Relaxed surfaces of LiBiO3 (Pccn)

Miller indices refer to the conventional cell with roughly a = 4.9 Å, b = 8.8 Å, c = 10.7 Å. A slab's termination, or an adsorbate's site, needn't be the most stable one. Unless it was free, the lattice is the bulk crystal's, which may come from another functional.

A (032) slab (32 Bi, 32 Li and 96 O atoms), relaxed in r2SCAN with the first 80 atoms held:
160
Lattice="4.9366 0 0 0 36.7918 0 0 0 25.4993" pbc="T T F"
O 3.414 4.259 10.506
O 3.561 7.445 10.542
O 3.702 10.529 10.541
O 3.991 22.655 10.506
O 3.844 25.841 10.542
O 3.702 28.925 10.541
O 3.561 13.584 10.556
O 3.844 31.98 10.556
O 3.702 1.122 10.656
O 3.991 16.616 10.676
O 3.702 19.518 10.656
O 3.414 35.012 10.676
Li 2.463 8.979 11
Li 0.005 27.375 11
Li 2.473 17.615 11.309
Li 4.932 36.011 11.309
Bi 2.449 5.919 11.415
Bi 2.449 12.029 11.375
Bi 0.019 24.315 11.415
Bi 0.019 30.425 11.375
Bi 2.487 2.61 11.497
Bi 4.917 14.896 11.536
Bi 4.917 21.006 11.497
Bi 2.487 33.292 11.536
Li 0.005 9.31 11.603
Li 2.463 27.706 11.603
Li 4.932 17.946 11.912
Li 2.473 36.342 11.912
O 1.523 10.309 12.236
O 0.945 28.705 12.236
O 1.234 7.407 12.256
O 1.234 25.803 12.256
O 1.376 1.085 12.37
O 1.523 4.27 12.405
O 1.093 13.341 12.356
O 1.234 16.396 12.371
O 1.093 19.48 12.37
O 0.945 22.666 12.405
O 1.376 31.737 12.356
O 1.234 34.792 12.371
O 3.844 2.734 13.13
O 3.702 5.819 13.129
O 3.844 8.874 13.143
O 3.414 17.945 13.094
O 3.561 21.13 13.13
O 3.702 24.215 13.129
O 3.561 27.27 13.143
O 3.991 36.341 13.094
O 3.702 14.808 13.243
O 3.702 33.204 13.243
O 3.414 11.906 13.263
O 3.991 30.302 13.263
Li 0.005 4.269 13.588
Li 2.463 22.664 13.588
Li 4.932 12.905 13.896
Li 2.473 31.301 13.896
Bi 0.019 1.209 14.003
Bi 0.019 7.319 13.963
Bi 2.449 19.605 14.003
Bi 2.449 25.715 13.963
Bi 2.487 10.186 14.124
Bi 2.487 16.296 14.084
Bi 4.917 28.582 14.124
Bi 4.917 34.692 14.084
Li 2.463 4.6 14.191
Li 0.005 22.996 14.191
Li 2.473 13.236 14.499
Li 4.932 31.632 14.499
O 1.234 2.697 14.844
O 0.945 5.598 14.824
O 1.234 21.093 14.844
O 1.523 23.994 14.824
O 1.376 8.631 14.944
O 1.093 27.026 14.944
O 1.234 11.686 14.958
O 1.376 14.77 14.957
O 1.523 17.956 14.993
O 1.234 30.082 14.958
O 1.093 33.166 14.957
O 0.945 36.351 14.993
O 1.623 11.654 6.794
O 0.846 30.05 6.795
O 1.042 12.779 6.874
O 1.427 31.175 6.876
O 3.721 5.215 7.832
O 3.68 23.603 7.833
O 3.151 0.04 7.893
O 4.42 4.053 7.942
O 4.004 15.274 7.923
O 4.254 18.436 7.893
O 2.966 22.451 7.941
O 3.402 33.671 7.923
Li 0.292 13.851 8.45
Li 2.177 32.248 8.448
Bi 4.777 1.221 8.816
Li 2.424 4.118 8.787
Bi 4.932 10.725 8.831
Bi 0.015 16.798 8.816
Bi 2.628 19.617 8.816
Li 0.053 22.52 8.79
Bi 2.473 29.121 8.83
Bi 2.453 35.194 8.816
Bi 4.833 7.195 8.872
Bi 2.572 25.591 8.871
Li 2.8 14.819 9.321
Li 4.605 33.216 9.322
O 1.691 17.839 9.508
O 0.777 36.235 9.508
O 0.921 8.999 9.61
O 1.281 12.106 9.635
O 1.548 27.394 9.609
O 1.187 30.501 9.636
O 1.187 5.792 9.69
O 1.052 15.064 9.719
O 1.28 24.188 9.689
O 1.417 33.459 9.718
O 1.334 2.723 9.769
Li 0.166 4.175 9.828
O 1.135 21.119 9.77
Li 2.301 22.571 9.836
O 3.784 1.175 15.746
O 3.621 19.571 15.746
O 3.902 7.126 15.781
O 3.938 13.156 15.771
O 3.748 16.456 15.764
O 3.504 25.521 15.781
O 3.467 31.552 15.771
O 3.657 34.851 15.764
O 3.691 10.072 15.854
O 3.714 28.468 15.854
O 3.324 4.294 16.03
O 4.081 22.69 16.03
Li 4.888 18.014 16.126
Li 2.517 36.41 16.126
Li 2.238 7.671 16.41
Li 0.231 26.065 16.41
Bi 2.298 2.5 16.607
Bi 4.893 11.586 16.622
Bi 0.171 20.896 16.607
Bi 2.512 29.982 16.622
Bi 0.049 5.387 16.694
Bi 0.17 15.168 16.693
Bi 2.419 23.782 16.694
Bi 2.299 33.564 16.693
Li 4.792 8.43 16.929
Li 2.279 18.123 16.874
Li 2.614 26.826 16.929
Li 0.19 36.52 16.875
O 1.753 0.805 17.503
O 1.015 16.842 17.459
O 0.716 19.201 17.503
O 1.453 35.238 17.459
O 0.873 3.755 17.597
O 0.931 6.905 17.621
O 1.595 22.15 17.597
O 1.539 25.301 17.621
O 2.372 9.102 17.911
O 0.096 27.497 17.91
O 1.216 9.593 18.097
O 1.252 27.988 18.097

A (011) slab (16 Bi, 16 Li and 48 O atoms), relaxed in r2SCAN with the first 40 atoms held:
80
Lattice="4.9366 0 0 0 13.928 0 0 0 29.6848" pbc="T T F"
O 3.561 8.588 11.645
Bi 2.449 13.247 11.612
O 1.234 3.795 11.779
Li 2.463 10.18 11.81
O 3.414 5.451 12.201
O 1.093 0.79 12.332
Li 0.005 10.618 12.341
Bi 2.449 7.251 12.786
O 1.523 11.717 12.777
O 3.702 2.396 12.931
O 1.234 8.869 13.336
Bi 2.487 4.015 13.481
O 3.414 13.477 13.49
Li 4.932 0.648 13.926
O 3.844 10.475 13.935
O 1.523 5.814 14.066
Li 2.473 1.085 14.457
O 3.702 7.471 14.488
O 1.376 2.678 14.622
Bi 2.487 11.946 14.655
Bi 0.019 9.099 15.029
O 3.844 4.44 15.063
Li 0.005 6.033 15.228
O 1.234 13.575 15.196
O 3.991 1.303 15.619
O 1.376 10.571 15.749
Li 2.463 6.47 15.758
Bi 0.019 3.103 16.204
O 0.945 7.569 16.195
O 3.702 12.177 16.349
O 1.234 4.722 16.754
O 3.991 9.329 16.908
Bi 4.917 13.795 16.899
Li 2.473 10.428 17.344
O 3.561 6.328 17.353
O 0.945 1.667 17.483
O 3.702 3.323 17.906
Li 4.932 10.866 17.875
O 1.093 12.458 18.04
Bi 4.917 7.799 18.073
O 3.752 2.903 7.453
O 2.313 13.001 8.005
O 3.45 13.499 8.095
Li 4.449 1.282 8.24
Bi 4.771 4.21 8.55
O 1.729 4.735 8.601
Li 2.398 2.898 8.947
O 0.784 2.12 9.333
O 4.074 6.044 9.288
Bi 4.929 11.441 9.38
O 1.281 12.995 9.865
Bi 4.847 7.999 10.017
O 3.74 3.615 10.288
Li 2.524 5.218 10.33
O 3.588 0.625 10.484
O 0.98 9.998 10.498
O 1.195 6.798 11.137
O 3.706 11.618 11.062
Bi 4.915 2.152 11.225
Li 0.076 5.231 11.396
Li 2.545 1.887 18.289
O 3.663 0.32 18.548
Bi 2.447 4.966 18.459
O 1.238 9.428 18.622
O 1.119 6.493 19.201
O 3.448 11.048 19.186
Li 0.056 1.9 19.355
O 1.272 3.503 19.397
Bi 2.378 13.047 19.667
O 3.749 8.05 19.82
Bi 2.461 9.605 20.305
O 1.606 1.074 20.397
O 3.252 4.998 20.352
Li 4.866 4.22 20.738
O 4.198 2.383 21.084
Bi 2.303 2.908 21.135
Li 1.981 5.836 21.445
O 0.982 7.547 21.59
O 4.781 8.045 21.679
O 1.284 4.214 22.232

A (110) slab (24 Bi, 24 Li and 72 O atoms), relaxed in r2SCAN with the first 44 atoms held:
120
Lattice="10.1402 0 0 0 10.7488 0 0 0 27.3963" pbc="T T F"
O 7.725 0.453 11.542
O 2.655 10.296 11.542
Bi 5.861 1.47 11.608
Bi 0.791 9.279 11.608
O 4 2.369 11.961
O 9.07 3.005 11.961
O 4 7.743 11.961
O 9.07 8.38 11.961
Bi 2.139 1.47 12.315
Bi 7.209 9.279 12.315
O 0.276 0.453 12.381
O 5.346 10.296 12.381
Li 3.101 4.351 12.868
O 5.065 4.922 12.885
O 10.135 5.827 12.885
Li 8.171 6.397 12.868
Li 8.772 1.023 13.203
Li 3.702 9.726 13.203
O 1.571 3.227 13.271
O 6.641 7.522 13.271
O 6.503 2.147 13.518
O 1.433 8.602 13.518
Bi 9.748 3.905 13.73
Bi 4.678 6.844 13.73
O 2.799 0.557 14.117
O 7.869 4.818 14.117
O 2.799 5.931 14.117
O 7.869 10.192 14.117
Bi 5.989 3.905 14.505
Bi 0.919 6.844 14.505
O 9.234 2.147 14.716
O 4.164 8.602 14.716
Li 6.965 1.023 15.032
O 4.026 3.227 14.963
O 9.096 7.522 14.963
Li 1.895 9.726 15.032
O 0.532 4.922 15.35
O 5.603 5.827 15.35
Li 2.496 4.351 15.367
Li 7.566 6.397 15.367
O 5.321 0.453 15.854
Bi 3.458 1.47 15.92
Bi 8.528 9.279 15.92
O 0.251 10.296 15.854
O 9.998 0.314 6.895
Li 1.589 0.888 7.045
Bi 8.095 1.552 7.271
O 5.855 2.17 7.349
Bi 3.365 8.556 7.317
O 3.326 10.699 7.279
O 1.191 8.375 7.457
O 2.271 2.498 7.706
O 5.895 7.945 7.832
O 7.728 10.394 8.034
Bi 9.63 9.419 8.085
Bi 4.168 1.596 8.271
O 7.393 4.923 8.502
O 2.426 5.8 8.538
Li 0.598 6.642 8.501
Li 5.662 4.151 8.608
O 8.911 7.548 8.568
Li 6.221 9.698 8.882
O 8.804 2.237 9.122
Bi 6.915 6.894 9.244
O 4.096 3.371 9.335
Bi 2.022 3.856 9.397
O 3.549 8.575 9.35
O 0.126 4.786 9.579
O 5.077 0.484 9.778
O 0.118 10.212 9.841
O 5.137 5.885 9.872
Bi 8.371 3.982 10.168
Bi 3.261 6.749 10.291
O 1.49 2.136 10.424
O 6.578 8.621 10.429
Li 9.577 1.167 10.613
O 6.432 3.195 10.588
O 1.273 7.506 10.599
Li 4.323 9.615 10.775
O 8.02 5.92 10.918
Li 4.84 4.275 11.029
O 2.759 4.912 11.113
Li 9.933 6.418 11.07
O 1.61 7.734 16.224
O 1.641 2.415 16.309
O 6.686 3.034 16.269
O 6.697 8.377 16.364
Bi 4.806 9.246 16.601
O 7.95 0.431 16.721
Bi 9.908 1.489 16.655
O 2.976 10.314 16.786
Li 0.616 4.494 17.123
Li 6.332 1.375 17.177
O 2.583 5.054 17.17
O 7.593 5.76 17.196
Li 5.595 6.176 17.156
O 4.303 7.527 17.628
O 9.328 3.325 17.663
O 4.177 2.18 17.849
O 9.199 8.59 17.848
Li 1.105 9.911 18.017
Bi 2.202 6.986 18.108
Bi 7.329 3.8 18.156
O 0.026 0.692 18.462
O 0.337 5.922 18.505
O 5.452 4.74 18.561
Bi 3.477 4.036 18.736
Bi 8.594 6.793 18.651
O 5.524 9.887 18.733
Li 8.309 0.512 18.813
O 6.913 1.965 18.949
O 1.838 8.606 19.128
Li 5.173 1.158 19.196
O 6.774 9.424 19.205
Li 0.202 4.079 19.514
Li 4.836 7.155 19.503
O 3.31 5.983 19.623
O 6.738 8.098 19.619
O 1.953 3.29 19.709
O 8.195 5.007 19.745

A (021) slab (24 Bi, 24 Li and 72 O atoms), relaxed in r2SCAN with the first 43 atoms held:
120
Lattice="4.9366 0 0 0 23.2507 0 0 0 26.6989" pbc="T T F"
O 3.414 10.767 11.325
O 1.093 18.394 11.279
Li 2.463 3.403 11.433
Bi 0.019 6.13 11.509
O 3.702 13.653 11.628
O 0.945 21.555 11.67
O 3.414 16.787 11.828
O 1.234 1.439 11.87
Bi 2.487 8.962 11.989
Li 4.932 11.689 12.065
O 0.945 4.325 12.173
O 3.561 19.949 12.218
O 1.376 7.325 12.63
Bi 2.487 15.038 12.629
O 3.702 23.014 12.561
Li 2.473 11.951 12.701
Li 2.463 21.422 12.844
O 3.561 2.798 12.915
Bi 2.449 18.335 12.916
O 1.234 10.359 12.985
O 1.376 13.425 13.327
O 3.991 5.798 13.372
Li 0.005 21.684 13.48
Bi 2.449 1.161 13.557
O 3.702 8.684 13.675
O 1.523 16.586 13.717
O 3.991 11.818 13.876
O 1.234 19.721 13.918
Bi 4.917 3.992 14.036
Li 2.473 6.72 14.112
O 1.523 22.607 14.22
O 3.844 14.98 14.266
O 3.702 18.045 14.608
O 1.093 2.356 14.677
Li 4.932 6.982 14.748
Bi 4.917 10.069 14.676
Li 0.005 16.453 14.892
O 1.234 5.39 15.032
Bi 0.019 13.366 14.964
O 3.844 21.079 14.963
O 3.414 0.829 15.419
O 1.093 8.455 15.374
Li 2.463 16.715 15.528
O 3.497 20.968 7.209
O 3.29 0.288 7.461
O 0.097 10.023 7.515
Bi 0.036 16.099 7.549
O 3.314 3.489 7.592
Bi 2.539 19.288 7.694
O 0.789 11.126 7.759
Li 4.708 22.207 7.925
O 3.312 6.671 8.081
O 0.851 14.229 8.065
O 1.69 16.899 8.36
O 4.172 9.68 8.543
Bi 2.6 1.732 8.591
Li 2.44 22.042 8.564
Bi 2.615 4.976 8.833
O 3.324 12.953 8.883
O 1.24 20.441 8.887
Li 4.746 7.756 8.994
Li 2.344 14.986 8.957
O 1.144 0.255 9.128
Li 2.396 7.701 9.349
Bi 2.431 11.112 9.435
O 4 15.745 9.381
O 3.775 18.688 9.375
O 1.474 3.307 9.525
O 1.096 6.298 9.695
O 3.909 21.831 9.83
Bi 4.881 13.84 9.935
Li 2.622 17.222 10.026
O 1.568 9.187 10.091
O 3.795 1.722 10.275
Bi 4.903 20.04 10.519
O 3.7 4.687 10.563
O 1.005 12.194 10.563
O 3.777 7.686 10.806
O 1.321 15.213 10.848
Li 0.097 16.787 10.84
Bi 0.009 0.055 10.893
Li 0.03 3.103 10.887
Li 2.713 11.693 15.639
Bi 4.921 19.44 15.612
O 3.725 3.748 15.745
O 0.943 11.583 15.767
O 3.43 6.857 15.919
O 1.227 14.706 15.996
Bi 2.5 22.247 16.088
Li 0.032 1.673 16.205
O 3.508 10.099 16.216
O 0.902 17.607 16.208
O 3.69 12.997 16.563
Bi 2.475 5.13 16.712
O 1.334 20.623 16.692
Li 2.552 2.006 16.84
Bi 2.459 8.386 17.024
O 1.265 0.38 17.113
O 3.293 16.23 17.247
Li 4.625 11.396 17.384
O 3.878 19.067 17.446
O 1.425 3.503 17.452
O 1.397 6.654 17.713
Bi 2.334 14.426 17.792
O 3.634 21.934 17.811
O 4.035 1.958 18.103
O 1.01 9.911 18.055
Bi 0.021 17.249 18.061
Li 2.199 19.889 18.262
O 3.785 5.107 18.375
Li 4.642 6.844 18.471
O 3.675 8.427 18.564
O 1.71 10.8 18.836
O 1.112 11.96 18.838
O 0.704 15.479 18.783
Bi 0.148 23.043 18.818
Li 4.823 20.071 18.868
Bi 0.023 3.523 19.002
O 0.999 18.563 19.198
O 1.082 21.361 19.418

A (011) slab (16 Bi, 16 Li and 48 O atoms), relaxed in r2SCAN with the first 54 atoms held:
80
Lattice="4.9366 0 0 0 13.928 0 0 0 29.6848" pbc="T T F"
O 3.561 0.695 10.518
Li 2.473 4.795 10.509
O 0.945 9.962 10.648
Li 4.932 5.233 11.039
O 3.702 11.618 11.071
Bi 4.917 2.166 11.238
O 1.093 6.825 11.204
O 3.561 8.588 11.645
Bi 2.449 13.247 11.612
O 1.234 3.795 11.779
Li 2.463 10.18 11.81
O 3.414 5.451 12.201
O 1.093 0.79 12.332
Li 0.005 10.618 12.341
Bi 2.449 7.251 12.786
O 1.523 11.717 12.777
O 3.702 2.396 12.931
O 1.234 8.869 13.336
Bi 2.487 4.015 13.481
O 3.414 13.477 13.49
Li 4.932 0.648 13.926
O 3.844 10.475 13.935
O 1.523 5.814 14.066
Li 2.473 1.085 14.457
O 3.702 7.471 14.488
O 1.376 2.678 14.622
Bi 2.487 11.946 14.655
Bi 0.019 9.099 15.029
O 3.844 4.44 15.063
Li 0.005 6.033 15.228
O 1.234 13.575 15.196
O 3.991 1.303 15.619
O 1.376 10.571 15.749
Li 2.463 6.47 15.758
Bi 0.019 3.103 16.204
O 0.945 7.569 16.195
O 3.702 12.177 16.349
O 1.234 4.722 16.754
O 3.991 9.329 16.908
Bi 4.917 13.795 16.899
Li 2.473 10.428 17.344
O 3.561 6.328 17.353
O 0.945 1.667 17.483
O 3.702 3.323 17.906
Li 4.932 10.866 17.875
O 1.093 12.458 18.04
Bi 4.917 7.799 18.073
Bi 2.449 4.952 18.447
O 3.561 0.293 18.48
Li 2.463 1.885 18.645
O 1.234 9.428 18.614
O 3.414 11.084 19.037
Li 0.005 2.322 19.176
O 1.093 6.423 19.167
O 3.808 2.781 7.419
O 2.362 12.882 8.069
O 3.496 13.393 8.177
Li 4.494 1.18 8.306
Bi 4.818 4.14 8.463
O 1.792 4.609 8.623
Li 2.443 2.767 8.905
O 4.207 5.985 9.227
O 0.811 2.064 9.355
Bi 0.017 11.373 9.42
O 1.273 12.968 9.867
Bi 4.839 8.006 10.029
O 3.793 3.584 10.232
O 1.325 3.534 19.453
Bi 2.371 13.04 19.655
O 3.741 8.078 19.818
O 3.28 5.054 20.33
Bi 2.486 9.672 20.265
O 1.739 1.133 20.458
Li 4.911 4.351 20.779
O 4.26 2.509 21.061
Bi 2.349 2.978 21.222
Li 2.026 5.938 21.379
O 1.027 7.653 21.507
O 4.831 8.164 21.616
O 1.34 4.337 22.266

A (011) slab (16 Bi, 16 Li and 48 O atoms), relaxed in r2SCAN with the first 65 atoms held:
80
Lattice="4.9366 0 0 0 13.928 0 0 0 29.6848" pbc="T T F"
O 3.808 2.781 6.169
O 2.362 12.882 6.819
O 3.496 13.393 6.927
Li 4.494 1.18 7.056
Bi 4.818 4.14 7.213
O 1.792 4.609 7.373
Li 2.443 2.767 7.655
O 4.207 5.985 7.977
O 0.811 2.064 8.105
Bi 0.017 11.373 8.17
O 1.273 12.968 8.617
Bi 4.839 8.006 8.779
O 3.793 3.584 8.982
O 3.561 0.695 9.268
Li 2.473 4.795 9.259
O 0.945 9.962 9.398
Li 4.932 5.233 9.789
O 3.702 11.618 9.821
Bi 4.917 2.166 9.988
O 1.093 6.825 9.954
O 3.561 8.588 10.395
Bi 2.449 13.247 10.362
O 1.234 3.795 10.529
Li 2.463 10.18 10.56
O 3.414 5.451 10.951
O 1.093 0.79 11.082
Li 0.005 10.618 11.091
Bi 2.449 7.251 11.536
O 1.523 11.717 11.527
O 3.702 2.396 11.681
O 1.234 8.869 12.086
Bi 2.487 4.015 12.231
O 3.414 13.477 12.24
Li 4.932 0.648 12.676
O 3.844 10.475 12.685
O 1.523 5.814 12.816
Li 2.473 1.085 13.207
O 3.702 7.471 13.238
O 1.376 2.678 13.372
Bi 2.487 11.946 13.405
O 3.844 4.44 13.813
Bi 0.019 9.099 13.779
O 1.234 13.575 13.946
Li 0.005 6.033 13.978
O 3.991 1.303 14.369
Li 2.463 6.47 14.508
O 1.376 10.571 14.499
O 0.945 7.569 14.945
Bi 0.019 3.103 14.954
O 3.702 12.177 15.099
O 1.234 4.722 15.504
Bi 4.917 13.795 15.649
O 3.991 9.329 15.658
O 3.561 6.328 16.103
Li 2.473 10.428 16.094
O 0.945 1.667 16.233
Li 4.932 10.866 16.625
O 3.702 3.323 16.656
Bi 4.917 7.799 16.823
O 1.093 12.458 16.79
O 3.561 0.293 17.23
Bi 2.449 4.952 17.197
Li 2.463 1.885 17.395
O 1.234 9.428 17.364
O 3.414 11.084 17.787
O 1.109 6.482 17.958
Li 0.039 1.958 18.084
O 1.274 3.509 18.172
Bi 2.368 13.028 18.404
O 3.741 8.08 18.567
Bi 2.482 9.667 19.016
O 1.635 1.121 19.145
O 3.231 5.02 19.106
Li 4.849 4.252 19.461
O 4.176 2.421 19.834
Bi 2.284 2.968 19.947
Li 1.906 5.92 20.085
O 1.007 7.678 20.289
O 4.808 8.185 20.379
O 1.237 4.298 20.984

A (011) slab with OH added as an adsorbate (32 Bi, 1 H, 32 Li and 97 O atoms, net moment 1 μB), relaxed in r2SCAN with the first 130 atoms held:
162
Lattice="9.8732 0 0 0 13.928 0 0 0 29.6848" pbc="T T F"
O 3.808 2.781 6.169
O 8.745 2.781 6.169
O 2.362 12.882 6.819
O 7.299 12.882 6.819
O 3.496 13.393 6.927
O 8.432 13.393 6.927
Li 4.494 1.18 7.056
Li 9.431 1.18 7.056
Bi 4.818 4.14 7.213
Bi 9.754 4.14 7.213
O 1.792 4.609 7.373
O 6.729 4.609 7.373
Li 2.443 2.767 7.655
Li 7.379 2.767 7.655
O 4.207 5.985 7.977
O 9.144 5.985 7.977
O 0.811 2.064 8.105
O 5.748 2.064 8.105
Bi 0.017 11.373 8.17
Bi 4.954 11.373 8.17
O 1.273 12.968 8.617
O 6.21 12.968 8.617
Bi 4.839 8.006 8.779
Bi 9.775 8.006 8.779
O 3.793 3.584 8.982
O 8.73 3.584 8.982
O 3.561 0.695 9.268
O 8.498 0.695 9.268
Li 2.473 4.795 9.259
Li 7.41 4.795 9.259
O 0.945 9.962 9.398
O 5.882 9.962 9.398
Li 4.932 5.233 9.789
Li 9.868 5.233 9.789
O 3.702 11.618 9.821
O 8.639 11.618 9.821
Bi 4.917 2.166 9.988
Bi 9.854 2.166 9.988
O 1.093 6.825 9.954
O 6.029 6.825 9.954
O 3.561 8.588 10.395
O 8.498 8.588 10.395
Bi 2.449 13.247 10.362
Bi 7.386 13.247 10.362
O 1.234 3.795 10.529
O 6.171 3.795 10.529
Li 2.463 10.18 10.56
Li 7.4 10.18 10.56
O 3.414 5.451 10.951
O 8.35 5.451 10.951
O 1.093 0.79 11.082
O 6.029 0.79 11.082
Li 0.005 10.618 11.091
Li 4.942 10.618 11.091
Bi 2.449 7.251 11.536
Bi 7.386 7.251 11.536
O 1.523 11.717 11.527
O 6.46 11.717 11.527
O 3.702 2.396 11.681
O 8.639 2.396 11.681
O 1.234 8.869 12.086
O 6.171 8.869 12.086
Bi 2.487 4.015 12.231
Bi 7.424 4.015 12.231
O 3.414 13.477 12.24
O 8.35 13.477 12.24
Li 4.932 0.648 12.676
Li 9.868 0.648 12.676
O 3.844 10.475 12.685
O 8.78 10.475 12.685
O 1.523 5.814 12.816
O 6.46 5.814 12.816
Li 2.473 1.085 13.207
Li 7.41 1.085 13.207
O 3.702 7.471 13.238
O 8.639 7.471 13.238
O 1.376 2.678 13.372
O 6.312 2.678 13.372
Bi 2.487 11.946 13.405
Bi 7.424 11.946 13.405
O 3.844 4.44 13.813
O 8.78 4.44 13.813
Bi 0.019 9.099 13.779
Bi 4.956 9.099 13.779
O 1.234 13.575 13.946
O 6.171 13.575 13.946
Li 0.005 6.033 13.978
Li 4.942 6.033 13.978
O 3.991 1.303 14.369
O 8.928 1.303 14.369
Li 2.463 6.47 14.508
Li 7.4 6.47 14.508
O 1.376 10.571 14.499
O 6.312 10.571 14.499
O 0.945 7.569 14.945
O 5.882 7.569 14.945
Bi 0.019 3.103 14.954
Bi 4.956 3.103 14.954
O 3.702 12.177 15.099
O 8.639 12.177 15.099
O 1.234 4.722 15.504
O 6.171 4.722 15.504
Bi 4.917 13.795 15.649
Bi 9.854 13.795 15.649
O 3.991 9.329 15.658
O 8.928 9.329 15.658
O 3.561 6.328 16.103
O 8.498 6.328 16.103
Li 2.473 10.428 16.094
Li 7.41 10.428 16.094
O 0.945 1.667 16.233
O 5.882 1.667 16.233
Li 4.932 10.866 16.625
Li 9.868 10.866 16.625
O 3.702 3.323 16.656
O 8.639 3.323 16.656
Bi 4.917 7.799 16.823
Bi 9.854 7.799 16.823
O 1.093 12.458 16.79
O 6.029 12.458 16.79
O 3.561 0.293 17.23
O 8.498 0.293 17.23
Bi 2.449 4.952 17.197
Bi 7.386 4.952 17.197
Li 2.463 1.885 17.395
Li 7.4 1.885 17.395
O 1.234 9.428 17.364
O 6.171 9.428 17.364
O 3.414 11.084 17.787
O 8.35 11.084 17.787
Li 9.818 2.051 17.916
O 1.081 6.463 17.938
O 6.172 6.537 17.924
Li 4.971 1.773 18.231
O 1.178 3.596 18.165
Bi 7.341 12.943 18.292
O 6.446 3.347 18.387
Bi 2.364 13.018 18.41
O 3.936 8.186 18.61
O 8.831 8.186 18.584
O 1.337 0.976 18.916
O 3.436 5.23 18.925
O 6.445 0.62 19.026
Bi 2.534 9.608 18.969
Bi 7.4 9.556 19.025
Li 0.231 5.201 19.174
O 8.238 5.167 19.157
Li 4.639 4.009 19.58
Li 6.501 6.143 19.75
O 9.322 2.325 19.947
O 3.624 2.392 19.857
Bi 1.647 2.766 20.002
Bi 7.499 3.465 20.236
O 7.304 11.976 20.19
Li 2.573 5.718 20.416
H 6.837 12.6 20.764
O 1.226 4.519 20.909
O 5.988 4.737 20.888
O 0.862 7.391 21.343
O 5.116 7.105 21.444
O 3.906 7.125 21.513
O 9.587 7.165 21.63

A (011) slab with OH added as an adsorbate (32 Bi, 1 H, 32 Li and 97 O atoms, net moment 5 μB), relaxed in r2SCAN with the first 130 atoms held:
162
Lattice="9.8732 0 0 0 13.928 0 0 0 29.6848" pbc="T T F"
O 3.808 2.781 6.169
O 8.745 2.781 6.169
O 2.362 12.882 6.819
O 7.299 12.882 6.819
O 3.496 13.393 6.927
O 8.432 13.393 6.927
Li 4.494 1.18 7.056
Li 9.431 1.18 7.056
Bi 4.818 4.14 7.213
Bi 9.754 4.14 7.213
O 1.792 4.609 7.373
O 6.729 4.609 7.373
Li 2.443 2.767 7.655
Li 7.379 2.767 7.655
O 4.207 5.985 7.977
O 9.144 5.985 7.977
O 0.811 2.064 8.105
O 5.748 2.064 8.105
Bi 0.017 11.373 8.17
Bi 4.954 11.373 8.17
O 1.273 12.968 8.617
O 6.21 12.968 8.617
Bi 4.839 8.006 8.779
Bi 9.775 8.006 8.779
O 3.793 3.584 8.982
O 8.73 3.584 8.982
O 3.561 0.695 9.268
O 8.498 0.695 9.268
Li 2.473 4.795 9.259
Li 7.41 4.795 9.259
O 0.945 9.962 9.398
O 5.882 9.962 9.398
Li 4.932 5.233 9.789
Li 9.868 5.233 9.789
O 3.702 11.618 9.821
O 8.639 11.618 9.821
Bi 4.917 2.166 9.988
Bi 9.854 2.166 9.988
O 1.093 6.825 9.954
O 6.029 6.825 9.954
O 3.561 8.588 10.395
O 8.498 8.588 10.395
Bi 2.449 13.247 10.362
Bi 7.386 13.247 10.362
O 1.234 3.795 10.529
O 6.171 3.795 10.529
Li 2.463 10.18 10.56
Li 7.4 10.18 10.56
O 3.414 5.451 10.951
O 8.35 5.451 10.951
O 1.093 0.79 11.082
O 6.029 0.79 11.082
Li 0.005 10.618 11.091
Li 4.942 10.618 11.091
Bi 2.449 7.251 11.536
Bi 7.386 7.251 11.536
O 1.523 11.717 11.527
O 6.46 11.717 11.527
O 3.702 2.396 11.681
O 8.639 2.396 11.681
O 1.234 8.869 12.086
O 6.171 8.869 12.086
Bi 2.487 4.015 12.231
Bi 7.424 4.015 12.231
O 3.414 13.477 12.24
O 8.35 13.477 12.24
Li 4.932 0.648 12.676
Li 9.868 0.648 12.676
O 3.844 10.475 12.685
O 8.78 10.475 12.685
O 1.523 5.814 12.816
O 6.46 5.814 12.816
Li 2.473 1.085 13.207
Li 7.41 1.085 13.207
O 3.702 7.471 13.238
O 8.639 7.471 13.238
O 1.376 2.678 13.372
O 6.312 2.678 13.372
Bi 2.487 11.946 13.405
Bi 7.424 11.946 13.405
O 3.844 4.44 13.813
O 8.78 4.44 13.813
Bi 0.019 9.099 13.779
Bi 4.956 9.099 13.779
O 1.234 13.575 13.946
O 6.171 13.575 13.946
Li 0.005 6.033 13.978
Li 4.942 6.033 13.978
O 3.991 1.303 14.369
O 8.928 1.303 14.369
Li 2.463 6.47 14.508
Li 7.4 6.47 14.508
O 1.376 10.571 14.499
O 6.312 10.571 14.499
O 0.945 7.569 14.945
O 5.882 7.569 14.945
Bi 0.019 3.103 14.954
Bi 4.956 3.103 14.954
O 3.702 12.177 15.099
O 8.639 12.177 15.099
O 1.234 4.722 15.504
O 6.171 4.722 15.504
Bi 4.917 13.795 15.649
Bi 9.854 13.795 15.649
O 3.991 9.329 15.658
O 8.928 9.329 15.658
O 3.561 6.328 16.103
O 8.498 6.328 16.103
Li 2.473 10.428 16.094
Li 7.41 10.428 16.094
O 0.945 1.667 16.233
O 5.882 1.667 16.233
Li 4.932 10.866 16.625
Li 9.868 10.866 16.625
O 3.702 3.323 16.656
O 8.639 3.323 16.656
Bi 4.917 7.799 16.823
Bi 9.854 7.799 16.823
O 1.093 12.458 16.79
O 6.029 12.458 16.79
O 3.561 0.293 17.23
O 8.498 0.293 17.23
Bi 2.449 4.952 17.197
Bi 7.386 4.952 17.197
Li 2.463 1.885 17.395
Li 7.4 1.885 17.395
O 1.234 9.428 17.364
O 6.171 9.428 17.364
O 3.414 11.084 17.787
O 8.35 11.084 17.787
Li 9.771 2.171 17.845
O 1.11 6.499 17.925
Li 5.042 2.054 17.956
O 6.04 6.425 18.013
O 1.153 3.586 18.129
O 6.263 3.514 18.2
Bi 2.38 13.004 18.39
Bi 7.264 13.091 18.435
O 3.886 8.145 18.586
O 8.747 8.092 18.582
Li 5.058 4.861 18.992
O 3.29 4.998 19.033
Bi 2.524 9.59 18.97
Bi 7.472 9.639 18.966
O 6.571 1.17 19.093
O 8.238 4.98 19.112
O 1.966 1.173 19.204
Li 0.16 5.426 19.229
O 9.302 2.21 19.868
Li 6.957 6.11 19.932
Bi 7.297 3.09 20.049
Bi 1.424 2.961 20.094
Li 2.675 5.444 20.731
O 5.942 4.65 20.76
O 0.938 4.755 20.86
O 3.302 2.794 21.254
H 4.646 4.201 21.362
O 5.108 7.188 21.407
O 3.904 7.159 21.508
O 8.165 7.12 21.591
O 9.366 7.148 21.708
O 3.7 4.056 21.778
